Relaxed structures from a DFT study of interstitial O at the (211) twin boundary in C11b WSi2

They can include metastable forms and reference structures, such as a clean host or a free molecule. Learned potentials proposed many of the starting structures, and made any amorphous part.

A periodic cell (OSi108W54), relaxed in r2SCAN with the first 27 atoms held:
163
Lattice="9.3358 3.9674 0 -2.8725 7.9348 0 0 0 25.8618" pbc="T T T"
W 0.801 2.884 0
Si 3.208 4.11 0
Si 0.976 5.38 0
Si 8.158 5.38 0
W 2.955 6.852 0
Si -1.82 8.077 0
Si 5.362 8.077 0
Si 3.13 9.347 0
W 5.109 10.819 0
Si 2.856 1.69 1.214
Si 5.011 5.657 1.214
Si 7.165 9.625 1.214
W 5.042 3.079 1.57
W 0.015 7.047 1.57
W 7.197 7.046 1.57
Si 0.013 4.447 1.991
Si 7.195 4.447 1.991
Si 2.168 8.414 1.991
Si 0.013 4.447 23.871
Si 7.195 4.447 23.871
Si 2.168 8.414 23.871
W 5.042 3.079 24.292
W 0.015 7.047 24.292
W 7.197 7.046 24.292
Si 2.856 1.69 24.648
Si 5.011 5.657 24.648
Si 7.165 9.625 24.648
Si 0.035 1.904 2.438
Si 2.19 5.872 2.437
Si 4.345 9.84 2.438
W 2.143 3.313 2.949
W 4.298 7.281 2.949
W 6.451 11.247 2.95
Si 4.285 4.71 3.416
Si -0.743 8.676 3.417
Si 6.438 8.677 3.417
Si 4.314 2.173 3.854
Si -0.714 6.14 3.854
Si 6.468 6.141 3.855
W -0.719 3.568 4.332
W 6.462 3.568 4.332
W 1.435 7.535 4.33
Si 1.429 4.982 4.827
Si 8.61 4.983 4.829
Si 3.585 8.951 4.827
Si 1.442 2.439 5.253
Si 3.597 6.408 5.255
Si 5.751 10.374 5.257
W 3.593 3.837 5.75
W -1.437 7.802 5.751
W 5.746 7.803 5.753
Si -1.443 5.233 6.22
Si 5.74 5.236 6.221
Si 0.712 9.201 6.217
Si 5.746 2.699 6.681
Si 0.72 6.659 6.67
Si 7.9 6.665 6.683
W 0.712 4.095 7.146
W 7.892 4.096 7.148
W 2.868 8.064 7.141
Si 0.705 1.524 7.636
Si 2.862 5.494 7.642
Si 5.016 9.46 7.647
Si 2.878 2.953 8.057
Si -2.151 6.912 8.077
Si 5.027 6.918 8.075
W 0.003 8.324 8.548
W 5.022 4.369 8.568
W 7.175 8.328 8.567
Si -0.013 5.758 9.044
Si 7.176 5.759 9.048
Si 2.141 9.733 9.048
Si 0.028 3.212 9.506
Si 7.194 3.222 9.494
Si 2.169 7.195 9.461
W 0.012 0.648 9.94
W 2.162 4.625 9.944
W 4.301 8.594 9.952
Si 2.153 2.021 10.353
Si 4.273 6.039 10.475
Si 6.408 9.989 10.462
Si 4.28 3.513 10.913
Si 6.435 7.446 10.914
Si -0.772 7.435 10.954
W -0.759 4.837 11.311
W 6.449 4.849 11.341
W 1.38 8.83 11.334
Si -0.75 2.242 11.694
Si 1.492 6.32 11.669
Si 3.598 10.212 11.717
W 1.247 0.925 12.922
Si 3.486 2.602 12.934
Si 8.277 3.77 12.926
Si 1.044 4.337 12.924
W 3.609 5.144 12.931
Si -1.711 6.447 12.93
Si 5.533 6.534 12.931
Si 3.233 7.811 12.93
W 5.632 9.007 12.93
O 1.803 2.877 12.961
Si 3.599 10.212 14.144
Si -0.751 2.24 14.163
Si 1.492 6.314 14.192
W -0.758 4.839 14.547
W 6.45 4.849 14.52
W 1.382 8.829 14.529
Si -0.769 7.439 14.904
Si 6.436 7.447 14.947
Si 4.283 3.514 14.951
Si 4.275 6.04 15.387
Si 6.411 9.991 15.398
Si 2.162 2.023 15.519
W 0.018 0.65 15.918
W 2.165 4.628 15.924
W 4.303 8.595 15.909
Si 0.031 3.213 16.353
Si 7.197 3.223 16.367
Si 2.172 7.195 16.401
Si -0.01 5.76 16.816
Si 7.178 5.76 16.811
Si 2.144 9.733 16.814
W 5.026 4.37 17.294
W 0.006 8.323 17.316
W 7.178 8.328 17.293
Si 2.882 2.954 17.808
Si -2.148 6.913 17.783
Si 5.03 6.919 17.786
Si 0.708 1.525 18.225
Si 2.865 5.496 18.221
Si 5.019 9.461 18.214
W 0.714 4.095 18.716
W 7.895 4.097 18.713
W 2.871 8.065 18.721
Si 5.748 2.699 19.181
Si 0.722 6.66 19.192
Si 7.902 6.666 19.177
Si -1.441 5.234 19.642
Si 5.743 5.236 19.641
Si 0.714 9.201 19.646
W 3.595 3.838 20.113
W -1.436 7.802 20.111
W 5.748 7.804 20.108
Si 1.443 2.44 20.609
Si 3.599 6.409 20.607
Si 5.752 10.375 20.604
Si 1.431 4.982 21.035
Si 8.611 4.984 21.032
Si 3.587 8.952 21.036
W -0.718 3.568 21.53
W 6.464 3.569 21.53
W 1.437 7.535 21.532
Si 4.316 2.174 22.009
Si -0.713 6.14 22.008
Si 6.47 6.141 22.007
Si 4.286 4.71 22.446
Si -0.742 8.677 22.445
Si 6.439 8.677 22.444
W 2.144 3.313 22.913
W 4.299 7.281 22.913
W 6.452 11.248 22.912
Si 0.036 1.904 23.424
Si 2.191 5.872 23.425
Si 4.346 9.84 23.424

A periodic cell (OSi108W54), relaxed in r2SCAN with the first 27 atoms held:
163
Lattice="9.3358 3.9674 0 -2.8725 7.9348 0 0 0 25.8618" pbc="T T T"
W 0.801 2.884 0
Si 3.208 4.11 0
Si 0.976 5.38 0
Si 8.158 5.38 0
W 2.955 6.852 0
Si -1.82 8.077 0
Si 5.362 8.077 0
Si 3.13 9.347 0
W 5.109 10.819 0
Si 2.856 1.69 1.214
Si 5.011 5.657 1.214
Si 7.165 9.625 1.214
W 5.042 3.079 1.57
W 0.015 7.047 1.57
W 7.197 7.046 1.57
Si 0.013 4.447 1.991
Si 7.195 4.447 1.991
Si 2.168 8.414 1.991
Si 0.013 4.447 23.871
Si 7.195 4.447 23.871
Si 2.168 8.414 23.871
W 5.042 3.079 24.292
W 0.015 7.047 24.292
W 7.197 7.046 24.292
Si 2.856 1.69 24.648
Si 5.011 5.657 24.648
Si 7.165 9.625 24.648
Si 0.032 1.903 2.44
Si 2.186 5.871 2.441
Si 4.341 9.839 2.44
W 2.138 3.31 2.959
W 4.293 7.277 2.958
W 6.447 11.246 2.959
Si 4.279 4.706 3.419
Si -0.748 8.674 3.42
Si 6.434 8.673 3.42
Si 4.308 2.172 3.856
Si -0.719 6.139 3.855
Si 6.463 6.138 3.854
W -0.728 3.568 4.341
W 6.453 3.567 4.341
W 1.43 7.534 4.345
Si 1.421 4.979 4.832
Si 8.602 4.982 4.832
Si 3.577 8.948 4.827
Si 1.433 2.438 5.262
Si 3.589 6.404 5.259
Si 5.743 10.374 5.258
W 3.581 3.832 5.767
W -1.443 7.803 5.768
W 5.735 7.801 5.768
Si -1.453 5.232 6.222
Si 5.73 5.231 6.23
Si 0.702 9.198 6.226
Si 5.735 2.693 6.684
Si 0.705 6.661 6.683
Si 7.888 6.665 6.689
W 0.695 4.097 7.163
W 7.882 4.094 7.16
W 2.867 8.066 7.164
Si 2.859 5.481 7.646
Si 5.012 9.464 7.623
Si 0.692 1.525 7.651
Si 2.862 2.943 8.085
Si -2.163 6.917 8.084
Si 5.016 6.916 8.092
W 5.021 4.343 8.588
W -0.018 8.335 8.591
W 7.137 8.333 8.588
Si -0.033 5.749 9.058
Si 7.168 5.76 9.06
Si 2.129 9.714 9.062
Si 2.109 7.153 9.435
Si 0.007 3.217 9.503
Si 7.202 3.213 9.486
W 0.001 0.65 9.954
W 2.16 4.621 9.956
W 4.271 8.558 10.05
Si 4.296 5.961 10.448
Si 2.072 2.078 10.477
Si 6.426 9.992 10.488
Si -0.742 7.458 10.925
Si 6.448 7.454 10.948
Si 4.296 3.462 10.954
W -0.761 4.83 11.341
W 6.464 4.86 11.344
W 1.422 8.789 11.365
Si -0.7 2.271 11.727
Si 1.353 6.161 11.719
Si 3.671 10.338 11.734
O 3.183 7.867 11.841
W 1.366 1.084 12.926
Si 3.362 2.536 12.95
Si -1.66 6.527 12.932
Si 5.545 6.501 12.922
Si 1.122 3.807 12.951
Si 8.316 3.828 12.979
W 3.537 5.005 12.983
W 5.732 9.046 12.964
Si 3.481 7.696 13.508
Si -0.691 2.282 14.133
Si 1.466 6.268 14.102
Si 3.563 10.22 14.109
W 6.451 4.848 14.512
W -0.707 4.863 14.503
W 1.418 8.827 14.552
Si 4.298 3.482 14.947
Si 6.499 7.448 14.936
Si -0.715 7.454 14.933
Si 2.111 2.069 15.389
Si 4.3 6.003 15.412
Si 6.441 9.999 15.376
W 0.015 0.653 15.888
W 2.171 4.63 15.893
W 4.319 8.571 15.857
Si 0.029 3.227 16.358
Si 7.21 3.218 16.357
Si 2.163 7.176 16.39
Si 0 5.762 16.8
Si 7.187 5.755 16.802
Si 2.156 9.731 16.817
W 5.043 4.359 17.291
W 0.004 8.334 17.284
W 7.186 8.335 17.276
Si 2.883 2.954 17.771
Si -2.142 6.92 17.772
Si 5.04 6.92 17.776
Si 0.716 1.526 18.206
Si 2.874 5.488 18.211
Si 5.035 9.459 18.223
W 0.718 4.098 18.701
W 7.904 4.095 18.698
W 2.883 8.066 18.701
Si 5.754 2.699 19.175
Si 0.725 6.666 19.174
Si 7.908 6.666 19.172
Si -1.433 5.237 19.634
Si 5.748 5.235 19.637
Si 0.718 9.204 19.634
W 3.597 3.837 20.1
W -1.429 7.805 20.098
W 5.754 7.803 20.098
Si 1.447 2.441 20.598
Si 3.603 6.407 20.602
Si 5.757 10.376 20.6
Si 1.434 4.982 21.027
Si 8.616 4.983 21.026
Si 3.589 8.95 21.03
W -0.716 3.569 21.523
W 6.467 3.569 21.524
W 1.439 7.537 21.521
Si 4.317 2.174 22.004
Si -0.709 6.141 22.004
Si 6.473 6.14 22.006
Si 4.287 4.709 22.441
Si -0.74 8.676 22.44
Si 6.442 8.676 22.441
W 2.144 3.313 22.907
W 4.3 7.28 22.907
W 6.454 11.247 22.907
Si 0.036 1.905 23.419
Si 2.191 5.872 23.42
Si 4.346 9.84 23.421

A periodic cell (OSi108W54), relaxed in r2SCAN with the first 27 atoms held:
163
Lattice="9.3358 3.9674 0 -2.8725 7.9348 0 0 0 25.8618" pbc="T T T"
W 0.801 2.884 0
Si 3.208 4.11 0
Si 0.976 5.38 0
Si 8.158 5.38 0
W 2.955 6.852 0
Si -1.82 8.077 0
Si 5.362 8.077 0
Si 3.13 9.347 0
W 5.109 10.819 0
Si 2.856 1.69 1.214
Si 5.011 5.657 1.214
Si 7.165 9.625 1.214
W 5.042 3.079 1.57
W 0.015 7.047 1.57
W 7.197 7.046 1.57
Si 0.013 4.447 1.991
Si 7.195 4.447 1.991
Si 2.168 8.414 1.991
Si 0.013 4.447 23.871
Si 7.195 4.447 23.871
Si 2.168 8.414 23.871
W 5.042 3.079 24.292
W 0.015 7.047 24.292
W 7.197 7.046 24.292
Si 2.856 1.69 24.648
Si 5.011 5.657 24.648
Si 7.165 9.625 24.648
Si 0.045 1.911 2.441
Si 2.2 5.877 2.439
Si 4.356 9.846 2.436
W 2.157 3.321 2.953
W 4.314 7.289 2.952
W 6.467 11.257 2.953
Si 4.301 4.717 3.419
Si -0.727 8.685 3.422
Si 6.457 8.686 3.421
Si 4.334 2.183 3.857
Si -0.694 6.151 3.861
Si 6.49 6.152 3.859
W -0.697 3.58 4.339
W 6.487 3.581 4.334
W 1.457 7.546 4.335
Si 1.456 4.995 4.836
Si 8.638 4.998 4.837
Si 3.615 8.966 4.824
Si 1.47 2.458 5.265
Si 3.628 6.422 5.256
Si 5.783 10.392 5.264
W 3.628 3.853 5.757
W -1.403 7.821 5.766
W 5.787 7.824 5.768
Si -1.401 5.253 6.234
Si 5.781 5.253 6.224
Si 0.748 9.221 6.219
Si 5.791 2.718 6.68
Si 0.754 6.683 6.688
Si 7.943 6.69 6.699
W 2.915 8.089 7.137
W 0.752 4.119 7.162
W 7.937 4.119 7.158
Si 2.916 5.511 7.641
Si 0.744 1.554 7.661
Si 5.07 9.484 7.656
Si 2.924 2.971 8.079
Si -2.101 6.94 8.093
Si 5.081 6.943 8.074
W 5.083 4.388 8.571
W 0.05 8.361 8.573
W 7.248 8.363 8.62
Si 2.209 9.768 9.042
Si 0.064 5.794 9.098
Si 7.22 5.785 9.063
Si 2.201 7.239 9.419
Si 7.258 3.245 9.502
Si 0.079 3.262 9.532
W 2.228 4.634 9.931
W 4.38 8.609 9.943
W 0.052 0.687 9.962
Si 4.382 6.035 10.425
Si 2.184 2.087 10.476
Si 6.471 10.013 10.492
Si 4.356 3.493 10.943
Si -0.758 7.525 10.905
Si 6.502 7.482 10.963
W 1.511 8.879 11.317
W -0.655 4.876 11.419
W 6.498 4.865 11.356
Si 2.055 6.422 11.615
Si -0.664 2.295 11.726
Si 3.661 10.207 11.701
O 0.647 6.256 12.497
Si 3.338 2.514 12.909
Si -1.791 6.521 12.948
Si 5.513 6.502 12.918
W 1.324 1.073 12.96
Si 1.104 3.722 13.048
Si 8.253 3.832 12.986
W 3.578 5.002 12.961
W 5.601 8.995 12.951
Si 3.299 7.764 13.241
Si 1.305 6.195 14.113
Si -0.775 2.248 14.17
Si 3.537 10.208 14.151
W 6.392 4.822 14.521
W 1.358 8.802 14.539
W -0.861 4.787 14.562
Si -0.78 7.411 14.949
Si 4.242 3.45 14.953
Si 6.386 7.41 14.962
Si 2.059 2.033 15.389
Si 4.211 5.988 15.38
Si 6.369 9.965 15.412
W -0.042 0.618 15.908
W 2.102 4.592 15.887
W 4.25 8.549 15.87
Si -0.038 3.191 16.377
Si 7.15 3.193 16.373
Si 2.108 7.152 16.378
Si -0.068 5.721 16.818
Si 7.126 5.727 16.811
Si 2.093 9.697 16.813
W 4.978 4.334 17.289
W -0.051 8.302 17.293
W 7.116 8.3 17.308
Si 2.827 2.929 17.774
Si -2.198 6.89 17.79
Si 4.981 6.891 17.782
Si 0.668 1.499 18.214
Si 2.821 5.464 18.21
Si 4.973 9.432 18.22
W 0.672 4.074 18.711
W 7.853 4.072 18.709
W 2.83 8.04 18.705
Si 5.708 2.678 19.176
Si 0.68 6.643 19.178
Si 7.862 6.643 19.181
Si -1.477 5.214 19.643
Si 5.705 5.215 19.64
Si 0.677 9.183 19.637
W 3.56 3.818 20.103
W -1.467 7.785 20.107
W 5.711 7.783 20.108
Si 1.415 2.423 20.603
Si 3.568 6.39 20.603
Si 5.722 10.357 20.604
Si 1.404 4.969 21.029
Si 8.586 4.968 21.03
Si 3.558 8.936 21.03
W -0.74 3.555 21.526
W 6.44 3.555 21.526
W 1.414 7.524 21.525
Si 4.296 2.163 22.006
Si -0.731 6.13 22.008
Si 6.45 6.13 22.008
Si 4.268 4.7 22.443
Si -0.758 8.667 22.444
Si 6.423 8.667 22.444
W 2.129 3.304 22.907
W 4.283 7.271 22.908
W 6.438 11.238 22.907
Si 0.026 1.898 23.42
Si 2.18 5.866 23.42
Si 4.334 9.833 23.42

A periodic cell (OSi108W54), relaxed in r2SCAN with the first 27 atoms held:
163
Lattice="9.3358 3.9674 0 -2.8725 7.9348 0 0 0 25.8618" pbc="T T T"
W 0.801 2.884 0
Si 3.208 4.11 0
Si 0.976 5.38 0
Si 8.158 5.38 0
W 2.955 6.852 0
Si -1.82 8.077 0
Si 5.362 8.077 0
Si 3.13 9.347 0
W 5.109 10.819 0
Si 2.856 1.69 1.214
Si 5.011 5.657 1.214
Si 7.165 9.625 1.214
W 5.042 3.079 1.57
W 0.015 7.047 1.57
W 7.197 7.046 1.57
Si 0.013 4.447 1.991
Si 7.195 4.447 1.991
Si 2.168 8.414 1.991
Si 0.013 4.447 23.871
Si 7.195 4.447 23.871
Si 2.168 8.414 23.871
W 5.042 3.079 24.292
W 0.015 7.047 24.292
W 7.197 7.046 24.292
Si 2.856 1.69 24.648
Si 5.011 5.657 24.648
Si 7.165 9.625 24.648
Si 0.04 1.903 2.433
Si 2.194 5.87 2.433
Si 4.349 9.837 2.432
W 2.148 3.312 2.947
W 4.303 7.279 2.946
W 6.457 11.247 2.947
Si 4.289 4.707 3.413
Si -0.737 8.675 3.415
Si 6.444 8.675 3.413
Si 6.476 6.138 3.85
Si 4.321 2.169 3.85
Si -0.706 6.138 3.852
W -0.711 3.564 4.328
W 6.471 3.564 4.326
W 1.444 7.532 4.329
Si 1.439 4.979 4.823
Si 8.622 4.98 4.824
Si 3.594 8.946 4.821
Si 3.607 6.401 5.247
Si 5.762 10.37 5.25
Si 1.452 2.434 5.25
W 3.603 3.829 5.746
W -1.424 7.798 5.747
W 5.759 7.798 5.745
Si -1.429 5.23 6.214
Si 5.755 5.229 6.206
Si 0.725 9.194 6.212
Si 5.762 2.688 6.668
Si 0.731 6.656 6.676
Si 7.915 6.659 6.675
W 0.725 4.088 7.136
W 7.909 4.087 7.14
W 2.889 8.054 7.139
Si 0.725 1.518 7.639
Si 2.88 5.48 7.629
Si 5.038 9.452 7.625
Si 2.891 2.939 8.067
Si -2.134 6.908 8.07
Si 5.047 6.911 8.061
W 5.054 4.349 8.539
W 0.015 8.317 8.551
W 7.189 8.324 8.558
Si 0.009 5.75 9.046
Si 7.198 5.748 9.034
Si 2.169 9.709 9.019
Si 0.037 3.215 9.481
Si 7.225 3.211 9.48
Si 2.172 7.164 9.471
W 0.032 0.644 9.939
W 2.177 4.606 9.927
W 4.33 8.572 9.972
Si 2.131 2.048 10.449
Si 4.309 6.012 10.399
Si 6.445 9.991 10.46
Si 4.332 3.422 10.852
Si -0.71 7.441 10.916
Si 6.49 7.436 10.903
W -0.734 4.843 11.326
W 6.476 4.837 11.314
W 1.428 8.818 11.298
Si -0.684 2.26 11.701
Si 3.615 10.237 11.716
Si 1.47 6.232 11.753
Si 3.431 7.759 12.449
W 3.644 5.02 12.629
Si 1.138 3.806 12.812
W 1.368 1.066 12.915
Si 3.354 2.554 12.897
Si 8.301 3.826 12.945
Si -1.655 6.517 12.915
Si 5.572 6.512 12.915
W 5.706 9.018 12.908
Si -0.695 2.274 14.137
Si 1.355 6.319 14.135
Si 3.597 10.153 14.129
W -0.706 4.848 14.501
W 6.409 4.852 14.505
O 2.985 5.672 14.459
W 1.399 8.804 14.516
Si 4.319 3.413 14.925
Si 6.46 7.471 14.916
Si -0.767 7.466 14.957
Si 2.129 2.081 15.373
Si 6.414 9.996 15.372
Si 4.349 6.099 15.514
W -0.014 0.652 15.896
W 4.311 8.583 15.936
W 2.113 4.573 16.061
Si 0.02 3.219 16.373
Si 7.186 3.226 16.354
Si 2.104 7.222 16.461
Si -0.04 5.768 16.828
Si 7.157 5.763 16.803
Si 2.126 9.727 16.814
W 5.008 4.373 17.288
W -0.031 8.338 17.319
W 7.164 8.335 17.281
Si 2.847 2.944 17.8
Si -2.174 6.921 17.785
Si 5.013 6.927 17.834
Si 0.684 1.527 18.221
Si 5.006 9.471 18.218
Si 2.853 5.494 18.264
W 0.681 4.104 18.749
W 7.875 4.1 18.714
W 2.855 8.077 18.742
Si 5.732 2.702 19.188
Si 0.698 6.67 19.191
Si 7.886 6.67 19.178
Si -1.458 5.24 19.646
Si 5.731 5.233 19.647
Si 0.695 9.208 19.657
W 3.584 3.838 20.121
W -1.454 7.807 20.114
W 5.737 7.81 20.116
Si 1.429 2.443 20.61
Si 3.587 6.41 20.622
Si 5.739 10.379 20.609
Si 1.417 4.987 21.043
Si 8.6 4.987 21.033
Si 3.577 8.958 21.047
W -0.731 3.57 21.537
W 6.455 3.572 21.534
W 1.428 7.538 21.539
Si 4.308 2.174 22.015
Si -0.721 6.143 22.01
Si 6.462 6.143 22.011
Si -0.75 8.678 22.447
Si 4.279 4.711 22.451
Si 6.433 8.68 22.45
W 2.139 3.315 22.916
W 4.295 7.284 22.918
W 6.447 11.25 22.915
Si 0.032 1.905 23.425
Si 2.188 5.872 23.429
Si 4.343 9.841 23.428

A periodic cell (OSi108W54), relaxed in r2SCAN with the first 27 atoms held:
163
Lattice="9.3358 3.9674 0 -2.8725 7.9348 0 0 0 25.8618" pbc="T T T"
W 0.801 2.884 0
Si 3.208 4.11 0
Si 0.976 5.38 0
Si 8.158 5.38 0
W 2.955 6.852 0
Si -1.82 8.077 0
Si 5.362 8.077 0
Si 3.13 9.347 0
W 5.109 10.819 0
Si 2.856 1.69 1.214
Si 5.011 5.657 1.214
Si 7.165 9.625 1.214
W 5.042 3.079 1.57
W 0.015 7.047 1.57
W 7.197 7.046 1.57
Si 0.013 4.447 1.991
Si 7.195 4.447 1.991
Si 2.168 8.414 1.991
Si 0.013 4.447 23.871
Si 7.195 4.447 23.871
Si 2.168 8.414 23.871
W 5.042 3.079 24.292
W 0.015 7.047 24.292
W 7.197 7.046 24.292
Si 2.856 1.69 24.648
Si 5.011 5.657 24.648
Si 7.165 9.625 24.648
Si 0.027 1.901 2.441
Si 2.181 5.869 2.44
Si 4.335 9.836 2.441
W 4.284 7.277 2.948
W 2.131 3.309 2.951
W 6.44 11.244 2.95
Si 4.27 4.705 3.415
Si -0.756 8.673 3.417
Si 6.423 8.672 3.416
Si 4.298 2.167 3.852
Si -0.729 6.136 3.854
Si 6.45 6.136 3.853
W -0.737 3.564 4.334
W 6.442 3.562 4.332
W 1.415 7.529 4.332
Si 1.406 4.978 4.829
Si 8.586 4.978 4.829
Si 3.558 8.944 4.834
Si 1.416 2.433 5.256
Si 3.57 6.4 5.252
Si 5.723 10.366 5.254
W 3.565 3.827 5.749
W 5.713 7.795 5.749
W -1.466 7.798 5.752
Si -1.476 5.227 6.216
Si 5.706 5.226 6.216
Si 0.681 9.192 6.218
Si 5.708 2.686 6.683
Si 0.683 6.655 6.685
Si 7.859 6.654 6.678
W 7.852 4.087 7.142
W 2.827 8.052 7.149
W 0.674 4.09 7.151
Si 0.669 1.517 7.642
Si 2.832 5.491 7.618
Si 4.969 9.448 7.642
Si 2.829 2.939 8.07
Si -2.202 6.905 8.064
Si 4.975 6.9 8.079
W 7.117 8.313 8.547
W 4.977 4.348 8.565
W -0.048 8.312 8.564
Si 7.111 5.745 9.034
Si -0.078 5.754 9.051
Si 2.096 9.696 9.053
Si -0.053 3.206 9.484
Si 7.143 3.208 9.483
Si 2.12 7.133 9.538
W -0.062 0.642 9.941
W 2.09 4.562 9.879
W 4.257 8.572 9.953
Si 2.091 2.037 10.439
Si 6.342 9.992 10.441
Si 4.208 5.995 10.506
Si 4.295 3.453 10.921
Si 6.346 7.429 10.893
Si -0.84 7.46 10.891
W 6.41 4.83 11.338
W -0.928 4.861 11.305
W 1.381 8.774 11.353
Si -0.807 2.262 11.653
Si 3.569 10.178 11.718
Si 1.118 6.268 11.839
O 1.96 4.696 12.028
W 1.345 1.138 12.899
Si 0.807 3.664 12.879
Si 8.259 3.811 12.868
Si 3.244 7.703 12.884
W 5.659 9.021 12.935
Si 3.399 2.542 12.975
Si 5.588 6.532 12.961
Si -1.729 6.55 12.962
W 3.73 5.058 13.079
Si -0.706 2.242 14.199
Si 1.543 6.302 14.17
Si 3.661 10.201 14.164
W 6.54 4.846 14.531
W -0.7 4.862 14.486
W 1.478 8.838 14.536
Si -0.672 7.472 14.933
Si 6.496 7.478 14.948
Si 4.37 3.488 14.96
Si 2.19 2.078 15.392
Si 4.335 6.039 15.392
Si 6.462 10.014 15.393
W 0.08 0.663 15.919
W 2.211 4.635 15.919
W 4.373 8.6 15.93
Si 0.081 3.243 16.363
Si 7.258 3.231 16.374
Si 2.226 7.201 16.38
Si 0.043 5.775 16.797
Si 7.227 5.771 16.82
Si 2.202 9.74 16.82
W 5.078 4.379 17.295
W 0.047 8.342 17.297
W 7.232 8.345 17.282
Si 2.92 2.962 17.779
Si -2.103 6.926 17.785
Si 5.075 6.926 17.788
Si 0.754 1.54 18.214
Si 2.906 5.503 18.214
Si 5.062 9.472 18.22
W 0.75 4.108 18.716
W 7.934 4.108 18.716
W 2.909 8.074 18.721
Si 5.784 2.707 19.18
Si 0.755 6.675 19.173
Si 7.94 6.676 19.177
Si -1.406 5.244 19.64
Si 5.776 5.244 19.644
Si 0.747 9.211 19.64
W 3.625 3.844 20.107
W -1.405 7.812 20.106
W 5.78 7.813 20.107
Si 1.471 2.449 20.603
Si 3.624 6.414 20.604
Si 5.78 10.383 20.605
Si 1.455 4.991 21.031
Si 8.637 4.992 21.033
Si 3.61 8.958 21.034
W -0.698 3.575 21.53
W 6.485 3.574 21.531
W 1.456 7.541 21.53
Si 4.332 2.178 22.006
Si -0.694 6.146 22.005
Si 6.488 6.146 22.006
Si 4.3 4.714 22.443
Si -0.727 8.682 22.442
Si 6.454 8.682 22.444
W 2.156 3.318 22.912
W 4.312 7.286 22.913
W 6.466 11.253 22.913
Si 0.046 1.908 23.425
Si 2.2 5.875 23.425
Si 4.355 9.843 23.426

A periodic cell (OSi108W54), relaxed in r2SCAN with the first 27 atoms held:
163
Lattice="9.3358 3.9674 0 -2.8725 7.9348 0 0 0 25.8618" pbc="T T T"
W 0.801 2.884 0
Si 3.208 4.11 0
Si 0.976 5.38 0
Si 8.158 5.38 0
W 2.955 6.852 0
Si -1.82 8.077 0
Si 5.362 8.077 0
Si 3.13 9.347 0
W 5.109 10.819 0
Si 2.856 1.69 1.214
Si 5.011 5.657 1.214
Si 7.165 9.625 1.214
W 5.042 3.079 1.57
W 0.015 7.047 1.57
W 7.197 7.046 1.57
Si 0.013 4.447 1.991
Si 7.195 4.447 1.991
Si 2.168 8.414 1.991
Si 0.013 4.447 23.871
Si 7.195 4.447 23.871
Si 2.168 8.414 23.871
W 5.042 3.079 24.292
W 0.015 7.047 24.292
W 7.197 7.046 24.292
Si 2.856 1.69 24.648
Si 5.011 5.657 24.648
Si 7.165 9.625 24.648
Si 0.036 1.904 2.438
Si 2.19 5.872 2.437
Si 4.344 9.839 2.439
W 2.144 3.313 2.951
W 4.297 7.28 2.953
W 6.452 11.248 2.952
Si 4.285 4.709 3.419
Si -0.742 8.677 3.416
Si 6.438 8.676 3.417
Si 4.314 2.174 3.856
Si -0.712 6.141 3.854
Si 6.468 6.14 3.856
W -0.719 3.568 4.333
W 6.462 3.568 4.336
W 1.435 7.536 4.334
Si 1.432 4.985 4.825
Si 8.611 4.982 4.829
Si 3.584 8.95 4.831
Si 1.444 2.439 5.254
Si 3.596 6.408 5.259
Si 5.75 10.374 5.257
W 3.592 3.836 5.76
W -1.435 7.804 5.754
W 5.746 7.801 5.756
Si -1.442 5.234 6.217
Si 5.739 5.232 6.224
Si 0.714 9.203 6.223
Si 5.745 2.698 6.688
Si 0.721 6.669 6.681
Si 7.903 6.665 6.678
W 0.718 4.1 7.141
W 7.894 4.096 7.152
W 2.867 8.064 7.153
Si 0.716 1.522 7.641
Si 5.018 9.457 7.646
Si 2.864 5.492 7.654
Si 2.876 2.949 8.082
Si -2.148 6.912 8.068
Si 5.026 6.915 8.075
W 5.02 4.363 8.584
W 0.001 8.331 8.573
W 7.178 8.325 8.564
Si 7.162 5.75 9.03
Si -0.004 5.766 9.034
Si 2.139 9.727 9.06
Si 0.056 3.234 9.455
Si 7.2 3.215 9.495
Si 2.173 7.195 9.492
W 0.018 0.64 9.937
W 2.159 4.62 9.972
W 4.311 8.588 9.952
Si 6.429 9.998 10.45
Si 2.104 2.044 10.495
Si 4.269 6.022 10.483
Si 4.284 3.477 10.937
Si -0.73 7.438 10.928
Si 6.39 7.482 10.919
W -0.755 4.873 11.287
W 6.443 4.826 11.351
W 1.413 8.825 11.358
Si 8.425 6.296 11.462
Si 1.446 6.29 11.699
Si 3.595 10.193 11.709
W 1.463 0.935 12.931
O -0.09 2.277 12.931
Si 3.27 2.573 12.931
Si 8.286 3.717 12.93
Si 1.133 4.126 12.931
W 3.537 5.071 12.931
Si -1.684 6.462 12.931
Si 5.508 6.503 12.931
Si 3.243 7.789 12.931
W 5.641 8.999 12.931
Si 1.445 6.289 14.163
Si 3.594 10.193 14.153
Si 8.424 6.295 14.4
W 6.442 4.826 14.511
W 1.412 8.825 14.504
W -0.756 4.873 14.575
Si 4.284 3.477 14.925
Si -0.731 7.438 14.933
Si 6.389 7.482 14.943
Si 2.103 2.044 15.367
Si 4.268 6.022 15.379
Si 6.428 9.998 15.412
W 0.018 0.641 15.925
W 2.159 4.62 15.89
W 4.31 8.588 15.909
Si 0.055 3.234 16.407
Si 7.2 3.215 16.367
Si 2.172 7.195 16.37
Si 7.161 5.75 16.832
Si -0.005 5.766 16.828
Si 2.138 9.727 16.802
W 5.019 4.363 17.278
W 0 8.331 17.289
W 7.177 8.325 17.297
Si 2.875 2.949 17.78
Si -2.149 6.912 17.794
Si 5.025 6.914 17.787
Si 0.716 1.522 18.221
Si 2.863 5.492 18.208
Si 5.017 9.457 18.216
W 0.718 4.1 18.721
W 7.893 4.096 18.711
W 2.867 8.064 18.709
Si 5.745 2.698 19.174
Si 0.721 6.669 19.181
Si 7.903 6.665 19.184
Si -1.442 5.234 19.645
Si 5.739 5.232 19.638
Si 0.714 9.203 19.639
W 3.592 3.836 20.102
W -1.435 7.804 20.108
W 5.746 7.801 20.105
Si 1.444 2.44 20.608
Si 3.596 6.408 20.602
Si 5.75 10.374 20.605
Si 1.432 4.985 21.037
Si 8.611 4.982 21.033
Si 3.584 8.95 21.031
W -0.718 3.568 21.529
W 6.462 3.568 21.526
W 1.435 7.537 21.528
Si 4.314 2.174 22.006
Si -0.712 6.141 22.008
Si 6.468 6.14 22.006
Si 4.285 4.709 22.443
Si -0.742 8.677 22.445
Si 6.438 8.676 22.445
W 2.144 3.314 22.91
W 4.298 7.28 22.909
W 6.452 11.248 22.91
Si 0.036 1.904 23.424
Si 2.191 5.872 23.424
Si 4.344 9.839 23.423
